Relaxed surfaces of CsBC2O6 (I-42d)

Miller indices refer to the conventional cell with roughly a = 6.6 Å, c = 14.3 Å. A slab's termination, or an adsorbate's site, needn't be the most stable one. Unless it was free, the lattice is the bulk crystal's, which may come from another functional.

A (110) slab (6 B, 12 C, 6 Cs and 36 O atoms), relaxed in r2SCAN:
60
Lattice="8.4626 0 0 -3.4868 7.7109 0 0 0 31.8216" pbc="T T F"
O -0.491 3.966 8.133
C 0.277 3.762 9.021
O 1.54 4.187 9.214
Cs -3.426 7.659 10.127
O 0.085 3.026 10.163
B 1.493 3.484 10.521
O 2.325 2.298 10.628
O 2.764 6.083 11.108
O 3.794 0.829 11.26
C 3.391 2.085 11.383
C 1.739 5.656 11.596
O 1.445 4.349 11.683
O 3.92 2.922 12.099
O 0.78 6.365 12.155
B 4.301 0.101 12.428
Cs -1.715 3.962 12.602
O -1.85 7.037 12.614
O 5.647 0.58 12.772
C 2.112 0.044 13.481
O 7.637 0.285 13.598
O 3.389 0.375 13.578
C 2.879 7.645 13.672
O 1.407 0.598 14.456
O 2.423 6.838 14.473
B 0.064 0.071 14.75
Cs 2.656 3.779 14.802
O -0.248 2.815 14.976
O 5.149 6.338 15.052
C -0.739 2.083 15.823
O 7.953 0.781 15.915
O 6.209 4.637 15.906
C -2.482 5.938 15.999
O 6.892 2.483 16.769
O -1.991 6.67 16.846
Cs 0.913 7.634 17.019
B -1.68 3.926 17.072
O 4.167 2.983 17.348
O -0.336 4.454 17.366
C 4.622 3.79 18.15
O 5.893 4.14 18.224
O 1.645 4.23 18.243
C 0.369 3.899 18.34
O 3.903 4.436 19.049
Cs 0.029 0.106 19.219
O -0.107 3.181 19.208
B 2.558 3.957 19.393
O 2.524 2.51 19.667
O 2.177 6.778 19.723
O 3.188 0.494 20.139
C 3.482 1.801 20.226
C 1.648 5.94 20.438
O 2.05 4.684 20.562
O 4.507 2.228 20.714
O 0.582 6.153 21.194
B -0.25 7.34 21.301
Cs -1.682 3.804 21.695
O -1.658 6.882 21.659
O 3.284 0.332 22.608
C -1.466 7.617 22.8
O 1.253 0.111 23.688

A (101) slab (4 B, 8 C, 4 Cs and 24 O atoms), relaxed in r2SCAN with the first 17 atoms held:
40
Lattice="6.4891 0 0 -3.2445 7.8159 0 0 0 27.3986" pbc="T T F"
O 2.645 3.587 11.478
Cs 0 6.469 11.654
C 3.395 4.178 12.392
O 4.618 4.178 12.392
Cs 0 1.888 13.13
O 2.645 4.77 13.305
O 1.622 7.31 14.094
O -2.208 6.154 14.417
B 3.245 5.122 14.605
O 2.208 0.007 15.179
O 3.844 3.909 15.192
C 1.622 6.802 15.206
O 1.871 2.831 15.343
C 3.094 2.831 15.343
O 3.844 1.754 15.495
O 2.208 5.656 15.508
C -1.622 6.677 15.48
O 4.707 1.981 8.13
O 0.923 1.036 8.603
O 3.722 6.571 8.992
B 0.044 0.048 9.069
C 4.77 1.637 9.268
O 2.179 2.689 9.299
C 2.974 5.478 9.352
O 3.774 4.462 9.544
O 1.777 5.512 9.477
O 5.356 0.434 9.649
C 1.594 1.584 9.617
B 3.227 3.244 10.168
O 4.288 2.23 10.345
O 1.604 1.034 10.722
B 3.23 0.557 16.121
O 1.055 7.337 16.278
O -1.642 6.17 16.596
O 2.602 0.841 17.374
Cs -0.057 3.794 17.385
C 3.062 1.744 18.327
O 4.298 1.942 18.393
Cs -3.227 7.784 18.627
O 2.149 2.23 19.027

A (102) slab (10 B, 20 C, 10 Cs and 60 O atoms), relaxed in r2SCAN with the first 54 atoms held:
100
Lattice="6.4891 0 0 0 19.2531 0 0 0 30.4862" pbc="T T F"
O 4.867 7.826 12.663
O 1.037 9.026 12.71
O 0.6 11.4 12.66
Cs 0 0.439 12.847
C 3.395 2.846 12.847
O 4.618 2.846 12.847
Cs 0 5.252 12.847
B 0 10.066 12.847
O 5.115 12.472 12.847
C 6.339 12.472 12.847
B 0 14.879 12.847
O 0.6 13.545 13.033
O 1.037 15.919 12.983
O 4.867 17.118 13.03
O 2.645 3.129 13.897
O 5.452 15.11 13.869
C 4.867 16.293 13.934
O 5.889 10.002 14.192
C 1.622 16.09 14.156
O 2.208 17.274 14.22
O 1.622 15.266 15.06
O 4.281 16.465 15.106
O 3.844 18.839 15.057
O 1.871 0.659 15.243
C 3.094 0.659 15.243
B 3.245 3.065 15.243
Cs 3.245 7.878 15.243
C 0.151 10.285 15.243
O 1.374 10.285 15.243
Cs 3.245 12.692 15.243
B 3.245 17.505 15.243
O 3.844 1.731 15.429
O 4.281 4.105 15.38
O 1.622 5.304 15.427
O 2.208 3.296 16.266
C 1.622 4.48 16.33
O 5.889 10.568 16.294
C 4.867 4.277 16.553
O 5.452 5.46 16.617
O 2.645 17.441 16.589
O 4.867 3.452 17.456
O 1.037 4.652 17.503
O 0.6 7.026 17.454
Cs 0 0.878 17.64
B 0 5.691 17.64
O 5.115 8.098 17.64
C 6.339 8.098 17.64
B 0 10.505 17.64
Cs 0 15.318 17.64
C 3.395 17.725 17.64
O 4.618 17.725 17.64
O 0.6 9.17 17.826
O 1.037 11.544 17.776
O 4.867 12.744 17.823
O 5.47 14.148 9.543
O 3.413 1.751 9.68
O 3.684 4.059 10.103
C 2.904 5.103 10.242
O 3.682 6.228 10.236
O 1.707 5.106 10.34
Cs 3.263 12.326 10.292
O 1.104 14.239 10.296
C 3.27 0.362 10.36
C 6.354 14.41 10.387
O 2.113 19.242 10.436
B 3.24 2.76 10.478
Cs 3.313 16.33 10.477
O 4.195 8.486 10.639
O 1.586 9.598 10.589
O 4.367 19.181 10.668
B 3.297 7.422 10.764
O 2.136 7.594 11.464
C 1.575 8.854 11.53
O 5.86 14.969 11.554
O 2.644 2.664 11.762
C 4.864 8.684 11.785
O 5.454 9.831 11.819
O 5.454 10.739 18.667
C 4.864 11.886 18.701
O 2.644 17.906 18.724
O 5.86 5.601 18.932
C 1.575 11.716 18.957
O 2.136 12.976 19.022
B 3.297 13.148 19.722
O 4.367 1.389 19.818
O 4.195 12.084 19.847
O 1.586 10.972 19.898
Cs 3.313 4.24 20.009
B 3.24 17.811 20.008
C 3.27 0.955 20.127
O 2.113 1.328 20.051
C 6.354 6.16 20.099
O 1.707 15.464 20.146
O 1.104 6.332 20.19
Cs 3.263 8.245 20.194
C 2.904 15.467 20.244
O 3.682 14.343 20.25
O 3.684 16.511 20.383
O 3.413 18.819 20.806
O 5.47 6.422 20.943
